Relaxed point defects in AlSi29C29N (Cm)

Each is one defect in a periodic cell, named by the atoms that it adds and removes. Nearby atoms may have rearranged, and its site needn't be the most stable one. Unless it was free, the lattice is the bulk crystal's, which may come from another functional.

Al in place of one C atom (Al4C86N3Si87, charge -1), loosely relaxed in r2SCAN:
180
Lattice="0 -9.2259 0 7.9977 -4.613 -0.0023 -0.0073 0 25.2331" pbc="T T T"
Al 7.986 -13.826 -0.002
Al 5.354 -9.231 0.001
Al 2.647 -4.635 0.002
C 2.654 -10.754 1.888
Al 7.972 -10.737 1.875
C 2.695 -7.719 1.867
C 7.986 -7.65 1.866
C 5.32 -6.138 1.884
C 5.283 -3.109 1.872
C 5.267 -9.19 1.973
C 2.727 -4.579 1.968
C 0.004 -0.067 1.97
Si 4.453 -10.758 2.523
Si 1.759 -9.222 2.541
Si 4.419 -7.699 2.52
Si 7.118 -6.157 2.518
Si 4.438 -4.602 2.54
Si 1.771 -3.097 2.52
Si 7.007 -12.502 2.637
Si 1.987 -6.139 2.635
Si 6.97 -9.028 2.675
C 4.442 -10.78 4.447
C 4.429 -7.685 4.445
C 7.101 -6.167 4.444
C 1.76 -3.08 4.446
C 7.074 -12.346 4.527
C 1.781 -9.224 4.457
C 7.084 -9.185 4.55
C 1.819 -6.161 4.527
C 4.45 -4.617 4.455
Si 7.993 -10.767 5.039
Si 5.309 -9.217 5.088
Si 2.673 -7.693 5.101
Si 7.99 -7.673 5.104
Si 5.327 -6.154 5.069
Si 2.674 -4.608 5.084
Si 7.99 -4.63 5.083
Si 5.317 -3.086 5.101
Si 2.661 -1.542 5.058
C 2.66 -10.76 6.973
C 7.991 -10.759 6.966
C 5.31 -9.224 6.99
C 2.662 -7.692 6.997
C 5.326 -6.147 6.979
C 2.663 -4.598 6.987
C 0.002 -3.06 7.001
C 5.315 -3.068 6.996
C 0 -0.004 6.988
Si 7.106 -12.299 7.581
Si 4.43 -10.762 7.601
Si 1.774 -9.231 7.599
Si 7.103 -9.226 7.58
Si 4.437 -7.689 7.601
Si 1.769 -6.148 7.584
Si 7.105 -6.148 7.601
Si 4.437 -4.612 7.598
Si 1.776 -3.069 7.601
C 7.107 -12.306 9.488
C 4.437 -10.768 9.5
C 1.775 -9.233 9.499
C 7.105 -9.231 9.488
C 4.442 -7.69 9.499
C 1.774 -6.154 9.491
C 7.103 -6.154 9.499
C 4.441 -4.62 9.498
C 1.777 -3.078 9.5
Si 7.994 -10.764 10.101
Si 5.329 -9.226 10.106
Si 2.662 -7.688 10.106
Si 7.993 -7.69 10.104
Si 5.328 -6.151 10.113
Si 2.662 -4.615 10.107
Si 7.994 -4.613 10.105
Si 5.329 -3.077 10.105
Si 2.662 -1.538 10.114
C 5.328 -12.296 12.004
C 2.662 -10.758 12.01
C 7.993 -10.758 12.002
C -0.004 -9.22 12.006
C 5.328 -9.22 12.005
C 2.661 -7.682 12.005
C 5.328 -6.145 12.009
C 2.662 -4.608 12.006
C -0.004 -3.07 12.005
Si 7.106 -12.299 12.619
Si 4.441 -10.762 12.621
Si 1.774 -9.223 12.622
Si 7.107 -9.224 12.62
Si 4.439 -7.687 12.62
Si 1.774 -6.149 12.62
Si 7.107 -6.149 12.62
Si 4.44 -4.61 12.622
Si 1.773 -3.074 12.622
C 7.109 -12.304 14.514
C 4.443 -10.767 14.516
C 1.777 -9.229 14.517
C 7.109 -9.229 14.516
C 4.443 -7.692 14.515
C 1.776 -6.155 14.516
C 7.109 -6.155 14.515
C 4.443 -4.616 14.517
C 1.776 -3.079 14.517
Si 5.331 -12.3 15.136
Si 2.665 -10.764 15.134
Si -0.001 -9.225 15.134
Si 5.331 -9.226 15.134
Si 2.665 -7.688 15.136
Si -0.001 -6.151 15.137
Si 5.331 -6.151 15.134
Si 2.664 -4.613 15.134
Si -0.001 -3.075 15.137
C 5.33 -12.294 17.028
C 2.665 -10.758 17.024
C -0.002 -9.219 17.025
C 5.329 -9.219 17.025
C 2.665 -7.682 17.028
C -0.001 -6.145 17.031
C 5.331 -6.144 17.024
C 2.664 -4.606 17.025
C -0.001 -3.068 17.03
Si 7.109 -12.301 17.65
Si 4.441 -10.759 17.649
Si 1.776 -9.225 17.646
Si 7.107 -9.223 17.646
Si 4.445 -7.685 17.649
Si 7.108 -6.145 17.649
Si 4.441 -4.612 17.646
Si 1.779 -6.146 17.652
Si 1.779 -3.072 17.65
C 7.109 -12.309 19.542
C 4.443 -10.764 19.539
C 1.779 -9.234 19.531
C 7.108 -9.227 19.533
C 4.448 -7.691 19.538
C 1.784 -6.152 19.544
C 7.11 -6.15 19.538
C 4.442 -4.619 19.531
C 1.782 -3.077 19.541
Si 2.666 -10.76 20.172
Si 0.009 -9.23 20.173
Si 5.33 -9.225 20.172
Si 2.669 -7.699 20.156
Si 0 -6.148 20.154
Si 5.331 -6.146 20.165
Si 2.674 -4.606 20.174
Si 0.003 -3.071 20.156
Si 5.322 -3.079 20.156
C 2.671 -7.704 22.031
C -0.005 -6.138 22.032
C 0.003 -3.061 22.03
C 5.311 -3.078 22.031
C 2.663 -10.751 22.064
C 0.014 -9.229 22.071
C 5.328 -9.22 22.069
C 5.327 -6.137 22.052
C 2.677 -4.598 22.073
Si 7.085 -12.309 22.642
Si 7.114 -9.196 22.622
Si 1.794 -6.169 22.645
Si 4.437 -10.777 22.706
Si 1.794 -9.223 22.692
Si 4.436 -7.673 22.7
Si 7.1 -6.161 22.699
Si 4.457 -4.611 22.692
Si 1.768 -3.06 22.705
N 7.174 -9.178 24.42
C 7.032 -12.275 24.457
C 1.761 -6.241 24.46
N 4.526 -4.618 24.544
C 4.389 -10.849 24.565
N 1.867 -9.225 24.555
C 4.396 -7.623 24.552
C 7.048 -6.226 24.55
C 1.721 -3.008 24.562
Si 7.98 -10.761 24.931
Si 5.342 -12.296 25.213
Si 2.667 -7.665 25.209
Si 7.983 -7.679 25.204
Si 5.326 -6.167 25.214
Si 2.663 -1.556 25.227

Si in place of one N atom (Al3C87N2Si88, charge +1, atomic moments summing to 1.1 μB), loosely relaxed in r2SCAN:
180
Lattice="0 -9.2259 0 7.9977 -4.613 -0.0023 -0.0073 0 25.2331" pbc="T T T"
Al 5.321 -9.224 0.002
Si 0.003 -6.151 -0.001
Al 2.697 -4.612 0.006
Si 0 -3.071 -0.001
Si 2.784 -7.455 0.142
Si 2.781 -1.769 0.144
Al 7.676 -4.624 0.153
C 0.01 -6.138 1.893
C 5.346 -6.134 1.885
C 0.007 -3.083 1.894
C 5.345 -3.087 1.886
C 0.007 -9.225 2.045
C 5.348 -9.222 1.974
C 2.699 -7.648 1.976
C 2.693 -4.607 1.973
C 2.698 -1.569 1.976
Si 7.125 -12.295 2.571
Si 4.484 -10.761 2.577
Si 1.794 -9.226 2.563
Si 7.109 -9.227 2.559
Si 4.482 -7.69 2.578
Si 7.123 -6.159 2.574
Si 1.789 -6.122 2.583
Si 4.452 -4.615 2.567
Si 1.787 -3.103 2.583
C 7.134 -9.233 4.45
C 7.119 -12.293 4.454
C 4.466 -10.779 4.459
C 1.807 -9.233 4.451
C 4.464 -7.686 4.46
C 1.782 -6.156 4.462
C 7.118 -6.172 4.457
C 4.47 -4.62 4.454
C 1.782 -3.083 4.462
Si 5.349 -12.305 5.09
Si 2.684 -10.769 5.081
Si 0.017 -9.228 5.067
Si 5.352 -9.228 5.078
Si 2.683 -7.689 5.082
Si 5.348 -6.153 5.091
Si 0.013 -6.149 5.093
Si 2.681 -4.616 5.081
Si 0.012 -3.084 5.093
C 5.344 -12.299 6.973
C 2.678 -10.761 6.967
C 0.012 -9.223 6.959
C 5.345 -9.223 6.966
C 2.678 -7.684 6.968
C 0.01 -6.146 6.976
C 5.344 -6.146 6.974
C 2.68 -4.609 6.967
C 0.01 -3.073 6.975
Si 7.122 -12.303 7.591
Si 4.456 -10.763 7.592
Si 1.789 -9.226 7.589
Si 7.12 -9.226 7.596
Si 4.456 -7.689 7.593
Si 1.79 -6.15 7.594
Si 7.122 -6.15 7.593
Si 4.455 -4.613 7.596
Si 1.79 -3.076 7.593
C 7.122 -12.308 9.48
C 4.455 -10.769 9.481
C 1.788 -9.232 9.479
C 7.12 -9.232 9.483
C 4.455 -7.694 9.482
C 1.789 -6.156 9.482
C 7.122 -6.155 9.481
C 4.454 -4.619 9.484
C 1.789 -3.081 9.482
Si 5.343 -12.303 10.101
Si 2.677 -10.765 10.101
Si 0.011 -9.227 10.104
Si 5.342 -9.228 10.103
Si 2.676 -7.691 10.102
Si 0.011 -6.153 10.103
Si 5.343 -6.153 10.102
Si 2.676 -4.615 10.103
Si 0.011 -3.077 10.103
C 5.338 -12.296 11.993
C 2.672 -10.759 11.993
C 0.007 -9.222 11.995
C 5.338 -9.221 11.994
C 2.672 -7.684 11.994
C 0.007 -6.146 11.995
C 5.338 -6.146 11.993
C 2.672 -4.608 11.994
C 0.007 -3.07 11.995
Si 7.116 -12.3 12.609
Si 4.449 -10.763 12.61
Si 1.784 -9.225 12.613
Si 7.116 -9.225 12.608
Si 4.45 -7.687 12.611
Si 1.784 -6.15 12.611
Si 7.116 -6.15 12.611
Si 4.45 -4.612 12.61
Si 1.784 -3.074 12.611
C 7.115 -12.305 14.504
C 4.448 -10.768 14.505
C 1.783 -9.23 14.509
C 7.115 -9.231 14.502
C 4.448 -7.693 14.506
C 1.783 -6.156 14.506
C 7.114 -6.156 14.505
C 4.449 -4.618 14.503
C 1.783 -3.08 14.506
Si 5.336 -12.302 15.117
Si 2.671 -10.765 15.121
Si 0.003 -9.227 15.121
Si 5.338 -9.227 15.117
Si 2.671 -7.688 15.122
Si 5.335 -6.151 15.118
Si 0.004 -6.15 15.12
Si 2.671 -4.614 15.117
Si 0.004 -3.078 15.12
C 5.33 -12.296 17.014
C 2.667 -10.76 17.022
C -0.004 -9.221 17.02
C 5.334 -9.22 17.013
C 2.667 -7.681 17.023
C -0.001 -6.142 17.017
C 5.33 -6.145 17.015
C 2.668 -4.607 17.013
C -0.001 -3.073 17.017
Si 7.106 -12.294 17.622
Si 4.45 -10.76 17.626
Si 1.775 -9.224 17.624
Si 7.107 -9.224 17.633
Si 4.451 -7.689 17.627
Si 7.106 -6.155 17.624
Si 1.775 -6.141 17.626
Si 4.442 -4.611 17.629
Si 1.775 -3.081 17.626
C 7.102 -12.294 19.52
C 4.455 -10.764 19.527
C 1.771 -9.231 19.528
C 7.104 -9.231 19.541
C 4.453 -7.694 19.527
C 7.102 -6.166 19.521
C 1.773 -6.142 19.527
C 4.442 -4.617 19.533
C 1.771 -3.092 19.525
Si 2.675 -7.668 20.1
Si -0.003 -6.147 20.149
Si 5.328 -6.15 20.146
Si 7.963 -4.614 20.103
Si -0.004 -3.08 20.149
Si 5.328 -3.077 20.143
Si 2.675 -1.56 20.098
Si 5.332 -9.225 20.167
Si 2.67 -4.612 20.159
C 2.674 -7.65 21.976
C 7.937 -4.609 21.985
C 2.673 -1.561 21.974
C 5.322 -12.298 22.051
C 5.327 -9.219 22.11
C 7.99 -7.689 22.062
C -0.006 -6.137 22.063
C 5.322 -6.141 22.053
C 2.674 -4.606 22.094
Si 1.757 -9.223 22.368
Si 7.097 -12.29 22.663
Si 4.417 -10.781 22.676
Si 7.119 -9.223 22.685
Si 4.416 -7.666 22.683
Si 1.771 -6.162 22.673
Si 7.095 -6.158 22.672
Si 4.463 -4.61 22.666
Si 1.771 -3.057 22.671
C 7.051 -12.206 24.54
Si 1.807 -9.222 24.528
C 7.037 -6.256 24.546
C 4.413 -10.866 24.556
N 7.192 -9.226 24.568
C 4.409 -7.594 24.56
C 1.715 -6.184 24.555
N 4.549 -4.614 24.561
C 1.718 -3.044 24.554
Si 5.341 -12.294 25.224
Si 5.339 -6.174 25.219

Si in place of one N atom (Al3C87N2Si88, charge +3), loosely relaxed in r2SCAN:
180
Lattice="0 -9.2259 0 7.9977 -4.613 -0.0023 -0.0073 0 25.2331" pbc="T T T"
Si 7.975 -10.761 0.013
Si 7.968 -7.688 0.012
Si 5.308 -6.162 0.005
Al 2.657 -4.607 0.007
Si 5.318 -3.075 0.011
Al 5.427 -9.224 0.07
Al 7.809 -4.625 0.054
Si 2.678 -7.365 0.263
Si 2.676 -1.852 0.267
C 7.986 -10.743 1.895
C 7.982 -7.701 1.896
C 5.311 -6.141 1.88
C 5.313 -3.078 1.882
C 0.023 -9.224 1.972
C 5.329 -9.219 1.996
C 2.665 -7.646 2.026
C 2.662 -4.605 1.975
C 2.666 -1.569 2.029
Si 7.115 -12.3 2.562
Si 4.47 -10.761 2.617
Si 1.761 -9.226 2.612
Si 7.093 -9.226 2.599
Si 4.467 -7.688 2.617
Si 7.112 -6.152 2.564
Si 1.753 -6.103 2.634
Si 4.421 -4.612 2.586
Si 1.751 -3.119 2.634
C 7.104 -12.3 4.441
C 7.103 -6.162 4.443
C 4.447 -10.776 4.474
C 1.786 -9.231 4.469
C 7.116 -9.231 4.466
C 4.446 -7.685 4.474
C 1.763 -6.151 4.485
C 4.448 -4.618 4.457
C 1.762 -3.084 4.485
Si 7.989 -10.764 5.115
Si 5.335 -9.227 5.109
Si 2.665 -7.686 5.113
Si 7.988 -7.691 5.115
Si 5.334 -6.148 5.108
Si 2.664 -4.614 5.116
Si 7.994 -4.614 5.089
Si 5.334 -3.081 5.107
Si 2.666 -1.543 5.113
C 7.994 -13.834 6.966
C 5.331 -12.298 6.978
C 2.664 -10.759 6.981
C 7.991 -10.76 6.983
C 5.33 -9.221 6.978
C 2.664 -7.682 6.981
C 7.991 -7.682 6.983
C 5.331 -6.143 6.978
C 2.667 -4.608 6.983
Si 7.108 -12.303 7.61
Si 4.443 -10.763 7.61
Si 1.775 -9.225 7.608
Si 7.105 -9.225 7.614
Si 4.443 -7.687 7.61
Si 1.776 -6.15 7.613
Si 7.107 -6.147 7.611
Si 4.444 -4.612 7.614
Si 1.776 -3.074 7.612
C 7.111 -12.308 9.489
C 4.445 -10.769 9.489
C 1.778 -9.231 9.488
C 7.11 -9.231 9.491
C 4.445 -7.693 9.489
C 1.778 -6.155 9.491
C 7.111 -6.154 9.49
C 4.445 -4.618 9.491
C 1.778 -3.081 9.49
Si 0.002 -9.227 10.114
Si 5.332 -9.227 10.111
Si 2.667 -7.69 10.11
Si 0.001 -6.152 10.113
Si 5.333 -6.152 10.111
Si 2.667 -4.614 10.112
Si 0.001 -3.076 10.113
Si 5.333 -3.077 10.111
Si 2.667 -1.539 10.11
C 5.333 -12.297 11.998
C 2.667 -10.759 11.998
C 0.001 -9.222 12.001
C 5.332 -9.222 11.999
C 2.667 -7.684 11.998
C 0 -6.147 12
C 5.333 -6.146 11.998
C 2.667 -4.609 12
C 0 -3.07 12
Si 7.111 -12.301 12.61
Si 4.445 -10.764 12.61
Si 1.78 -9.226 12.612
Si 7.111 -9.225 12.609
Si 4.445 -7.687 12.61
Si 1.779 -6.151 12.611
Si 7.111 -6.15 12.61
Si 4.446 -4.612 12.609
Si 1.779 -3.074 12.611
C 7.114 -12.308 14.506
C 4.448 -10.771 14.507
C 1.783 -9.232 14.51
C 7.114 -9.232 14.504
C 4.448 -7.693 14.507
C 1.781 -6.157 14.507
C 7.114 -6.156 14.506
C 4.449 -4.619 14.505
C 1.781 -3.081 14.507
Si 5.338 -12.305 15.109
Si 2.671 -10.767 15.11
Si 0.004 -9.228 15.11
Si 5.337 -9.228 15.104
Si 2.671 -7.689 15.11
Si 0.002 -6.153 15.11
Si 5.337 -6.151 15.108
Si 2.672 -4.615 15.104
Si 0.002 -3.078 15.109
C 5.339 -12.301 17.017
C 2.671 -10.763 17.02
C 0.002 -9.222 17.018
C 5.337 -9.222 17.008
C 2.671 -7.681 17.02
C -0.001 -6.147 17.016
C 5.338 -6.143 17.017
C 2.672 -4.609 17.004
C -0.001 -3.072 17.016
Si 7.116 -12.302 17.613
Si 4.457 -10.763 17.6
Si 1.779 -9.226 17.6
Si 7.11 -9.226 17.61
Si 4.457 -7.688 17.6
Si 7.115 -6.15 17.612
Si 1.777 -6.139 17.599
Si 4.444 -4.613 17.608
Si 1.776 -3.086 17.599
C 7.122 -12.309 19.54
C 4.467 -10.772 19.515
C 1.789 -9.232 19.521
C 7.112 -9.233 19.531
C 4.465 -7.69 19.515
C 7.121 -6.155 19.538
C 1.773 -6.136 19.507
C 4.445 -4.619 19.529
C 1.772 -3.1 19.506
Si 2.679 -7.657 20.043
Si 2.68 -1.573 20.041
Si 0.009 -9.23 20.118
Si 5.341 -9.226 20.113
Si 0.005 -6.146 20.124
Si 5.341 -6.144 20.113
Si 2.67 -4.613 20.128
Si 0.003 -3.084 20.123
Si 5.341 -3.086 20.113
C 2.682 -7.616 21.919
C 2.682 -1.597 21.915
C 5.345 -6.124 22.046
C 5.347 -3.09 22.047
C 0.028 -9.226 22.101
C 5.333 -9.22 22.084
C -0.003 -6.137 22.056
C 2.671 -4.606 22.093
C -0.005 -3.08 22.055
Si 1.873 -9.224 22.362
Si 4.427 -10.801 22.565
Si 4.426 -7.647 22.568
Si 1.77 -6.162 22.641
Si 4.457 -4.609 22.638
Si 1.77 -3.056 22.637
Si 7.116 -12.284 22.665
Si 7.124 -9.225 22.652
Si 7.111 -6.169 22.67
Si 3.035 -9.224 24.299
C 7.022 -12.203 24.548
C 4.294 -10.758 24.523
C 4.291 -7.702 24.522
C 1.678 -6.211 24.546
C 1.676 -3.003 24.543
N 7.187 -9.227 24.561
C 7 -6.268 24.55
N 4.507 -4.612 24.552

Si in place of one N atom (Al3C87N2Si88, charge -1), loosely relaxed in r2SCAN:
180
Lattice="0 -9.2259 0 7.9977 -4.613 -0.0023 -0.0073 0 25.2331" pbc="T T T"
Al 2.669 -4.613 -0.001
Si 2.742 -7.505 0.083
Al 7.739 -4.614 0.127
Si 2.746 -1.725 0.085
C 7.995 -10.752 1.893
C 7.992 -7.691 1.894
C 5.33 -6.134 1.892
C 5.329 -3.084 1.891
C 5.33 -9.222 1.978
C 2.683 -7.644 1.972
C 2.68 -4.607 1.984
C 2.682 -1.571 1.972
C 7.966 -4.608 2.069
Si 1.773 -9.225 2.521
Si 7.096 -9.226 2.537
Si 7.103 -12.299 2.559
Si 4.456 -10.765 2.555
Si 4.454 -7.686 2.554
Si 7.104 -6.15 2.561
Si 1.783 -6.128 2.562
Si 4.438 -4.613 2.552
Si 1.781 -3.095 2.562
C 1.791 -9.232 4.446
C 7.118 -9.231 4.449
C 7.101 -12.287 4.461
C 4.449 -10.777 4.46
C 4.449 -7.686 4.459
C 1.767 -6.155 4.464
C 7.101 -6.176 4.463
C 4.456 -4.618 4.457
C 1.766 -3.082 4.463
Si 0.002 -0.001 5.043
Si 5.333 -12.301 5.077
Si 7.995 -10.76 5.076
Si 5.336 -9.227 5.06
Si 2.665 -7.691 5.061
Si 7.994 -7.696 5.076
Si 5.333 -6.155 5.077
Si 2.665 -4.614 5.063
Si 2.666 -1.54 5.061
C 5.328 -12.298 6.975
C 2.664 -10.76 6.966
C 7.994 -10.756 6.974
C -0.003 -9.222 6.957
C 5.331 -9.221 6.965
C 2.663 -7.683 6.966
C 7.994 -7.686 6.974
C 5.328 -6.144 6.974
C 2.666 -4.608 6.966
Si 7.108 -12.302 7.579
Si 4.441 -10.762 7.581
Si 1.774 -9.225 7.576
Si 7.106 -9.225 7.587
Si 4.441 -7.688 7.581
Si 1.776 -6.149 7.582
Si 7.108 -6.148 7.58
Si 4.44 -4.612 7.587
Si 1.777 -3.075 7.582
C 7.109 -12.307 9.479
C 4.442 -10.767 9.481
C 1.776 -9.231 9.478
C 7.107 -9.231 9.483
C 4.442 -7.694 9.481
C 1.777 -6.155 9.481
C 7.109 -6.154 9.479
C 4.442 -4.618 9.484
C 1.777 -3.08 9.481
Si 5.329 -9.227 10.099
Si 2.664 -7.69 10.097
Si -0.002 -6.152 10.098
Si 5.331 -6.152 10.096
Si 2.664 -4.614 10.099
Si -0.002 -3.076 10.098
Si 5.331 -3.076 10.096
Si 2.664 -1.538 10.097
Si -0.001 -0.001 10.098
C 5.328 -12.295 11.992
C 2.661 -10.758 11.993
C -0.004 -9.221 11.994
C 5.327 -9.22 11.994
C 2.661 -7.683 11.993
C -0.004 -6.145 11.994
C 5.328 -6.146 11.992
C 2.661 -4.608 11.994
C -0.004 -3.07 11.994
Si 7.106 -12.299 12.612
Si 4.439 -10.762 12.613
Si 1.774 -9.224 12.614
Si 7.106 -9.224 12.611
Si 4.439 -7.686 12.613
Si 1.774 -6.149 12.614
Si 7.106 -6.149 12.612
Si 4.44 -4.611 12.612
Si 1.774 -3.073 12.614
C 7.106 -12.305 14.505
C 4.441 -10.768 14.506
C 1.775 -9.23 14.508
C 7.107 -9.23 14.503
C 4.441 -7.693 14.506
C 1.774 -6.155 14.507
C 7.106 -6.155 14.505
C 4.441 -4.617 14.504
C 1.775 -3.079 14.507
Si 5.33 -9.226 15.128
Si 2.663 -7.688 15.132
Si 5.328 -6.151 15.129
Si -0.004 -6.15 15.131
Si 2.664 -4.613 15.128
Si -0.004 -3.077 15.131
Si 5.328 -3.076 15.129
Si 2.663 -1.539 15.131
Si -0.004 0 15.13
C 7.989 -13.833 17.018
C 5.325 -12.296 17.017
C 2.661 -10.76 17.023
C 7.991 -10.755 17.017
C 5.328 -9.22 17.017
C 2.661 -7.68 17.023
C 7.991 -7.685 17.018
C 5.326 -6.144 17.018
C 2.662 -4.607 17.015
Si 7.102 -12.295 17.643
Si 4.444 -10.76 17.646
Si 1.771 -9.224 17.643
Si 4.444 -7.688 17.646
Si 7.102 -6.153 17.643
Si 1.77 -6.142 17.646
Si 4.437 -4.611 17.647
Si 1.77 -3.08 17.646
Si 7.102 -9.224 17.653
C 7.101 -12.295 19.526
C 4.451 -10.765 19.532
C 1.77 -9.23 19.527
C 7.101 -9.23 19.548
C 4.45 -7.694 19.532
C 7.101 -6.163 19.527
C 1.77 -6.142 19.531
C 4.439 -4.617 19.536
C 1.768 -3.091 19.53
Si 2.669 -7.67 20.133
Si 7.969 -4.612 20.138
Si 2.669 -1.556 20.132
Si 5.326 -9.226 20.194
Si -0.005 -6.148 20.177
Si 5.327 -6.149 20.17
Si 2.667 -4.612 20.186
Si -0.006 -3.079 20.177
Si 5.327 -3.078 20.17
C 2.672 -7.649 21.984
C 7.951 -4.607 21.999
C 2.669 -1.562 21.984
C 7.99 -10.749 22.071
C 5.323 -9.221 22.117
C 7.989 -7.689 22.071
C 5.324 -6.14 22.059
C 2.673 -4.606 22.094
C 5.324 -3.075 22.058
Si 1.775 -9.221 22.469
Si 7.1 -12.295 22.702
Si 4.41 -10.787 22.713
Si 7.115 -9.223 22.711
Si 4.412 -7.664 22.714
Si 1.773 -6.161 22.713
Si 7.1 -6.151 22.704
Si 4.46 -4.611 22.691
Si 1.772 -3.059 22.713
C 7.027 -12.198 24.558
C 4.414 -10.899 24.57
Si 1.778 -9.231 24.607
N 7.177 -9.225 24.571
C 4.419 -7.575 24.571
C 7.019 -6.259 24.56
C 1.721 -6.153 24.568
N 4.546 -4.614 24.566
C 1.72 -3.082 24.567
Si 5.345 -12.284 25.211
Al 5.278 -9.23 25.222
Si 0.003 -6.162 25.216
Si 5.339 -6.17 25.213
Si 0.004 -3.06 25.217

Si in place of one N atom (Al3C87N2Si88, charge +2, atomic moments summing to 0.5 μB), loosely relaxed in r2SCAN:
180
Lattice="0 -9.2259 0 7.9977 -4.613 -0.0023 -0.0073 0 25.2331" pbc="T T T"
Al 5.335 -9.215 0.005
Si 7.99 -7.697 0
Si 0.006 -6.155 0.003
Al 2.702 -4.635 0.005
Si 5.337 -3.081 0.001
Si 2.822 -7.463 0.15
Al 7.666 -4.651 0.16
Si 2.777 -1.827 0.179
C 0.012 -6.139 1.89
C 5.349 -6.133 1.884
C 0.005 -3.087 1.893
C 5.343 -3.087 1.885
C 0.012 -9.227 2.04
C 5.351 -9.222 1.972
C 2.706 -7.652 1.977
C 2.693 -4.608 1.968
C 2.695 -1.574 1.979
Si 7.128 -12.292 2.573
Si 4.49 -10.758 2.586
Si 1.794 -9.221 2.579
Si 7.11 -9.231 2.566
Si 4.488 -7.692 2.588
Si 7.124 -6.164 2.581
Si 1.789 -6.124 2.587
Si 4.452 -4.617 2.575
Si 1.778 -3.112 2.596
C 7.121 -12.297 4.452
C 4.466 -10.78 4.46
C 1.809 -9.234 4.455
C 7.135 -9.236 4.451
C 4.468 -7.688 4.463
C 1.785 -6.159 4.461
C 7.121 -6.174 4.458
C 4.47 -4.622 4.455
C 1.781 -3.086 4.465
Si 5.349 -12.309 5.095
Si 2.686 -10.773 5.091
Si 0.017 -9.232 5.077
Si 5.354 -9.23 5.087
Si 2.687 -7.69 5.091
Si 0.014 -6.152 5.098
Si 5.35 -6.155 5.099
Si 2.684 -4.619 5.089
Si 0.011 -3.087 5.102
C 5.344 -12.3 6.974
C 2.678 -10.762 6.971
C 0.012 -9.224 6.963
C 5.345 -9.224 6.969
C 2.679 -7.685 6.971
C 0.011 -6.148 6.977
C 5.345 -6.147 6.976
C 2.68 -4.611 6.97
C 0.01 -3.074 6.979
Si 7.123 -12.303 7.598
Si 4.456 -10.764 7.6
Si 1.789 -9.226 7.597
Si 7.12 -9.227 7.603
Si 4.457 -7.69 7.6
Si 1.789 -6.151 7.601
Si 7.122 -6.151 7.6
Si 4.456 -4.614 7.602
Si 1.789 -3.077 7.6
C 7.121 -12.308 9.484
C 4.455 -10.77 9.485
C 1.788 -9.232 9.483
C 7.12 -9.232 9.486
C 4.455 -7.694 9.485
C 1.789 -6.156 9.486
C 7.122 -6.155 9.485
C 4.455 -4.619 9.487
C 1.789 -3.082 9.485
Si 5.343 -12.304 10.107
Si 2.677 -10.767 10.107
Si 0.012 -9.229 10.109
Si 5.343 -9.229 10.108
Si 2.677 -7.692 10.107
Si 0.011 -6.154 10.109
Si 5.343 -6.154 10.107
Si 2.677 -4.616 10.108
Si 0.012 -3.078 10.108
C 5.338 -12.296 11.996
C 2.672 -10.758 11.997
C 0.007 -9.22 11.999
C 5.337 -9.221 11.996
C 2.672 -7.683 11.997
C 0.006 -6.146 11.998
C 5.338 -6.145 11.996
C 2.672 -4.607 11.997
C 0.006 -3.07 11.998
Si 7.115 -12.299 12.613
Si 4.449 -10.761 12.613
Si 1.784 -9.223 12.616
Si 7.115 -9.223 12.611
Si 4.449 -7.686 12.613
Si 1.783 -6.148 12.614
Si 7.115 -6.148 12.613
Si 4.449 -4.61 12.612
Si 1.783 -3.072 12.614
C 7.113 -12.303 14.507
C 4.447 -10.766 14.507
C 1.782 -9.228 14.511
C 7.114 -9.228 14.503
C 4.447 -7.691 14.507
C 1.782 -6.153 14.508
C 7.113 -6.153 14.507
C 4.448 -4.615 14.505
C 1.782 -3.077 14.508
Si 5.334 -12.3 15.116
Si 2.67 -10.763 15.12
Si 0.002 -9.225 15.119
Si 5.337 -9.225 15.115
Si 2.67 -7.686 15.12
Si 0.003 -6.148 15.118
Si 5.335 -6.149 15.116
Si 2.671 -4.612 15.116
Si 0.003 -3.076 15.118
C 5.328 -12.293 17.015
C 2.665 -10.757 17.023
C -0.005 -9.217 17.02
C 5.333 -9.217 17.013
C 2.665 -7.677 17.024
C -0.002 -6.139 17.016
C 5.329 -6.141 17.015
C 2.666 -4.604 17.013
C -0.003 -3.07 17.016
Si 7.104 -12.29 17.616
Si 4.448 -10.756 17.619
Si 1.773 -9.22 17.618
Si 7.106 -9.221 17.626
Si 4.45 -7.685 17.62
Si 7.105 -6.152 17.616
Si 1.774 -6.138 17.62
Si 4.441 -4.608 17.622
Si 1.773 -3.078 17.619
C 7.099 -12.29 19.518
C 4.452 -10.76 19.526
C 1.769 -9.226 19.529
C 7.103 -9.228 19.538
C 4.453 -7.691 19.524
C 7.101 -6.164 19.517
C 1.772 -6.138 19.524
C 4.44 -4.614 19.531
C 1.769 -3.09 19.524
Si 5.325 -12.299 20.132
Si 2.677 -7.663 20.087
Si -0.004 -6.144 20.137
Si 5.328 -6.146 20.135
Si 2.669 -4.609 20.149
Si 7.958 -4.611 20.09
Si -0.006 -3.078 20.139
Si 2.671 -1.556 20.085
Si 5.332 -9.221 20.155
C 5.317 -12.292 22.049
C 2.678 -7.644 21.969
C 5.322 -6.136 22.047
C 7.93 -4.605 21.98
C 2.668 -1.558 21.972
C 7.99 -10.748 22.054
C 5.327 -9.215 22.104
C 7.989 -7.688 22.057
C 2.672 -4.602 22.093
Si 1.751 -9.209 22.335
Si 7.093 -12.286 22.645
Si 4.412 -10.771 22.656
Si 7.119 -9.223 22.674
Si 4.423 -7.661 22.672
Si 1.769 -6.161 22.659
Si 7.095 -6.157 22.661
Si 4.462 -4.607 22.656
Si 1.767 -3.056 22.659
C 7.053 -12.214 24.532
C 4.387 -10.837 24.547
Si 1.825 -9.214 24.499
C 7.044 -6.263 24.538
C 1.717 -6.215 24.546
C 1.713 -3.045 24.549
N 7.197 -9.235 24.563
C 4.431 -7.589 24.551
N 4.547 -4.611 24.557
Si 5.347 -6.173 25.22
